Relaxed point defects in Zr3MnWTiGe3 (Immm)

Each is one defect in a periodic cell, named by the atoms that it adds and removes. Nearby atoms may have rearranged, and its site needn't be the most stable one. Unless it was free, the lattice is the bulk crystal's, which may come from another functional.

One Zr vacancy (Ge18Mn6Ti6W6Zr17, net moment 1 μB), relaxed in r2SCAN:
53
Lattice="5.6469 5.8053 -7.2685 5.6469 -5.8053 -7.2685 0 23.2211 -14.537" pbc="T T T"
Zr 9.404 21.292 -26.565
Ge 9.409 17.416 -23.667
W 9.42 15.458 -21.798
Mn 7.537 17.416 -21.813
Ti 7.539 21.294 -21.807
Ge 9.422 13.538 -19.893
Ge 5.647 17.416 -19.933
Ge 5.647 21.283 -19.88
Ge 5.647 25.159 -19.88
Zr 7.537 15.486 -19.297
Zr 3.757 19.345 -19.297
Zr 7.531 11.611 -19.228
Zr 3.763 23.221 -19.228
Zr 9.414 9.69 -17.047
Zr 5.647 13.526 -17.041
Zr 5.647 21.306 -17.041
Ge 7.509 7.718 -16.472
Ge 3.785 15.503 -16.472
Ge 3.785 19.328 -16.472
Ge 7.532 11.611 -16.398
Mn 7.57 5.805 -14.566
Ti 5.647 7.699 -14.569
Ti 5.647 15.523 -14.569
Mn 3.724 17.416 -14.566
Ti 9.402 3.879 -14.538
W 7.521 9.653 -14.53
Mn 5.647 11.611 -14.523
W 3.773 13.568 -14.53
Ti 1.892 19.343 -14.538
Ge 3.757 11.611 -12.656
Ge 7.519 3.878 -12.625
Ge 7.519 7.732 -12.625
Ge 3.775 15.489 -12.625
Zr 5.647 1.922 -12.013
Zr 5.647 5.805 -11.954
Zr 5.647 9.688 -12.013
Zr 1.89 13.54 -12.028
Zr 7.522 0 -9.835
Zr 7.527 3.884 -9.779
Zr 3.767 7.726 -9.779
Zr 3.772 11.611 -9.835
Ge 5.647 -1.937 -9.184
Ge 5.647 1.937 -9.184
Ge 1.862 9.698 -9.204
Ge 5.647 5.805 -9.129
W 5.647 -3.847 -7.275
Mn 5.647 0 -7.267
Ti 3.755 1.927 -7.27
W 5.647 3.847 -7.275
Mn 3.757 5.805 -7.276
W 1.874 7.763 -7.261
Ge 1.89 5.805 -5.388
Zr 1.88 1.921 -2.51

One Ti vacancy (Ge18Mn6Ti5W6Zr18, net moment 0.2 μB), relaxed in r2SCAN:
53
Lattice="5.6469 5.8053 -7.2685 5.6469 -5.8053 -7.2685 0 23.2211 -14.537" pbc="T T T"
Zr 9.428 21.288 -26.565
Ge 9.401 17.398 -23.66
W 9.395 15.411 -21.806
Mn 7.539 17.407 -21.806
Ti 7.579 21.353 -21.806
Ge 5.647 17.42 -19.968
Ge 9.423 13.552 -19.902
Ge 5.647 21.311 -19.891
Ge 5.647 25.125 -19.885
Zr 7.512 15.483 -19.297
Zr 3.767 19.344 -19.299
Zr 7.557 11.613 -19.228
Zr 3.737 23.223 -19.228
Zr 5.647 17.408 -17.151
Zr 9.428 9.677 -17.046
Zr 5.647 13.514 -17.045
Zr 5.647 21.267 -17.015
Ge 3.777 15.479 -16.456
Ge 7.518 7.747 -16.441
Ge 7.539 11.592 -16.392
Ge 3.776 19.357 -16.441
Ti 9.361 3.937 -14.537
Mn 7.258 5.989 -14.537
W 7.546 9.606 -14.537
Mn 5.647 11.533 -14.537
W 3.764 13.557 -14.537
Ti 5.647 15.469 -14.537
Mn 4.036 17.6 -14.537
Ti 1.876 19.307 -14.537
Ge 3.754 11.592 -12.682
Ge 7.517 3.868 -12.618
Ge 7.518 7.747 -12.633
Ge 3.777 15.479 -12.618
Zr 5.647 9.656 -12.059
Zr 5.647 1.904 -12.029
Zr 1.88 13.539 -12.03
Zr 5.647 5.797 -11.923
Zr 7.557 0.002 -9.846
Zr 7.512 3.872 -9.777
Zr 3.767 7.734 -9.775
Zr 3.737 11.613 -9.846
Ge 5.647 -1.91 -9.183
Ge 5.647 1.904 -9.189
Ge 1.87 9.674 -9.187
Ge 5.647 5.809 -9.106
W 5.647 -3.819 -7.269
Mn 5.647 -0.012 -7.269
Ti 3.771 1.891 -7.269
W 5.647 3.832 -7.269
Mn 3.755 5.796 -7.269
W 1.883 7.752 -7.269
Ge 1.892 5.787 -5.414
Zr 1.88 1.928 -2.507

One W vacancy (Ge18Mn6Ti6W5Zr18, net moment 1.4 μB), relaxed in r2SCAN:
53
Lattice="5.6469 5.8053 -7.2685 5.6469 -5.8053 -7.2685 0 23.2211 -14.537" pbc="T T T"
Zr 9.421 21.288 -26.548
Ge 9.412 17.4 -23.675
W 9.367 15.455 -21.806
Mn 7.486 17.511 -21.806
Ti 7.497 21.119 -21.806
Ge 9.4 13.528 -19.899
Ge 5.647 17.406 -19.935
Ge 5.647 21.256 -19.881
Ge 5.647 25.128 -19.897
Zr 7.52 15.483 -19.279
Zr 3.761 19.323 -19.259
Zr 7.526 11.577 -19.234
Zr 3.768 23.188 -19.234
Zr 9.421 9.678 -17.063
Zr 5.647 13.511 -17.065
Zr 5.647 17.402 -17.097
Zr 5.647 21.276 -17.047
Ge 7.541 7.723 -16.444
Ge 7.529 11.594 -16.406
Ge 3.763 15.458 -16.442
Ge 3.753 19.334 -16.444
Ti 9.444 3.703 -14.537
Mn 7.582 5.784 -14.537
Ti 5.647 7.73 -14.537
W 7.574 9.649 -14.537
Mn 5.647 11.549 -14.537
W 3.822 13.545 -14.537
Ti 5.647 15.51 -14.537
Mn 3.712 17.394 -14.537
Ti 1.857 19.332 -14.537
Ge 3.765 11.594 -12.668
Ge 7.531 3.848 -12.632
Ge 7.541 7.723 -12.63
Ge 3.763 15.458 -12.632
Zr 5.647 1.901 -12.009
Zr 5.647 5.792 -11.977
Zr 5.647 9.666 -12.027
Zr 1.886 13.517 -11.991
Zr 7.526 -0.034 -9.84
Zr 7.52 3.872 -9.795
Zr 3.761 7.712 -9.815
Zr 3.768 11.577 -9.84
Ge 5.647 -1.965 -9.193
Ge 5.647 1.907 -9.177
Ge 1.884 9.653 -9.174
Ge 5.647 5.795 -9.139
Mn 5.647 -0.095 -7.269
Ti 3.79 1.916 -7.269
W 5.647 3.858 -7.269
Mn 3.808 5.9 -7.269
W 1.825 7.74 -7.269
Ge 1.882 5.789 -5.399
Zr 1.886 1.907 -2.546

One Mn vacancy (Ge18Mn5Ti6W6Zr18, net moment 4.6 μB), relaxed in r2SCAN:
53
Lattice="5.6469 5.8053 -7.2685 5.6469 -5.8053 -7.2685 0 23.2211 -14.537" pbc="T T T"
Zr 9.414 21.303 -26.551
Ge 9.407 17.416 -23.653
W 9.471 15.442 -21.806
Mn 7.529 17.416 -21.806
Ti 7.529 21.29 -21.806
Ge 5.651 17.416 -19.958
Ge 9.437 13.528 -19.906
Ge 5.622 21.304 -19.906
Ge 5.622 25.138 -19.906
Zr 7.529 15.474 -19.32
Zr 3.767 19.334 -19.283
Zr 7.529 11.611 -19.248
Zr 3.734 23.221 -19.204
Zr 9.414 9.693 -17.06
Zr 5.644 13.528 -17.06
Zr 5.677 17.416 -17.138
Zr 5.644 21.303 -17.06
Ge 7.529 7.762 -16.49
Ge 7.529 11.611 -16.396
Ge 3.79 15.499 -16.437
Ge 3.79 19.333 -16.437
Ti 9.334 3.967 -14.537
Ti 5.725 7.644 -14.537
W 7.529 9.622 -14.537
Mn 5.658 11.611 -14.537
W 3.824 13.585 -14.537
Ti 5.725 15.577 -14.537
Mn 3.77 17.416 -14.537
Ti 1.882 19.347 -14.537
Ge 3.76 11.611 -12.689
Ge 7.529 3.848 -12.584
Ge 7.529 7.762 -12.584
Ge 3.79 15.499 -12.637
Zr 1.882 13.552 -12.052
Zr 5.644 1.918 -12.014
Zr 5.644 9.693 -12.014
Zr 5.677 5.805 -11.936
Zr 3.734 11.611 -9.87
Zr 7.529 0 -9.826
Zr 7.529 3.863 -9.754
Zr 3.767 7.723 -9.791
Ge 5.622 -1.917 -9.168
Ge 5.622 1.917 -9.168
Ge 1.882 9.653 -9.222
Ge 5.651 5.805 -9.116
W 5.588 -3.831 -7.269
Mn 5.642 0 -7.269
Ti 3.687 1.839 -7.269
W 5.588 3.831 -7.269
Mn 3.754 5.805 -7.269
W 1.882 7.794 -7.269
Ge 1.882 5.805 -5.409
Zr 1.882 1.942 -2.485

One Ge vacancy (Ge17Mn6Ti6W6Zr18, net moment 1.2 μB), relaxed in r2SCAN:
53
Lattice="5.6469 5.8053 -7.2685 5.6469 -5.8053 -7.2685 0 23.2211 -14.537" pbc="T T T"
Zr 9.423 21.292 -26.571
Ge 9.419 17.416 -23.682
W 9.412 15.464 -21.81
Mn 7.539 17.416 -21.821
Ti 7.518 21.271 -21.804
W 5.647 19.315 -21.739
W 5.647 27.127 -21.739
Ge 9.41 13.547 -19.889
Ge 5.647 21.285 -19.885
Ge 5.647 25.157 -19.885
Zr 7.518 15.487 -19.302
Zr 3.776 19.345 -19.302
Zr 7.527 11.611 -19.242
Zr 3.767 23.221 -19.242
Zr 9.41 9.692 -17.059
Zr 5.647 13.536 -17.06
Zr 5.647 17.416 -17.143
Zr 5.647 21.296 -17.06
Ge 7.527 7.737 -16.458
Ge 3.767 15.484 -16.458
Ge 3.767 19.347 -16.458
Ge 7.522 11.611 -16.414
Ti 9.423 3.855 -14.535
Mn 7.531 5.805 -14.543
Ti 5.647 7.731 -14.536
W 7.529 9.659 -14.542
Mn 5.647 11.611 -14.536
W 3.765 13.562 -14.542
Ti 5.647 15.49 -14.536
Mn 3.763 17.416 -14.543
Ti 1.871 19.366 -14.535
Ge 3.733 11.611 -12.667
Ge 7.531 3.869 -12.621
Ge 7.531 7.741 -12.621
Ge 3.763 15.48 -12.621
Zr 5.647 1.919 -12.018
Zr 5.647 5.805 -11.954
Zr 5.647 9.692 -12.018
Zr 1.871 13.54 -12.034
Zr 7.529 0 -9.848
Zr 7.531 3.887 -9.79
Zr 3.763 7.723 -9.79
Zr 3.765 11.611 -9.848
Ge 5.647 -1.942 -9.172
Ge 5.647 1.942 -9.172
Ge 1.88 9.679 -9.189
Ge 5.647 5.805 -9.107
Mn 5.647 0 -7.271
Ti 3.776 1.95 -7.267
Mn 3.755 5.805 -7.284
W 1.882 7.757 -7.273
Ge 1.914 5.805 -5.398
Zr 1.884 1.918 -2.522
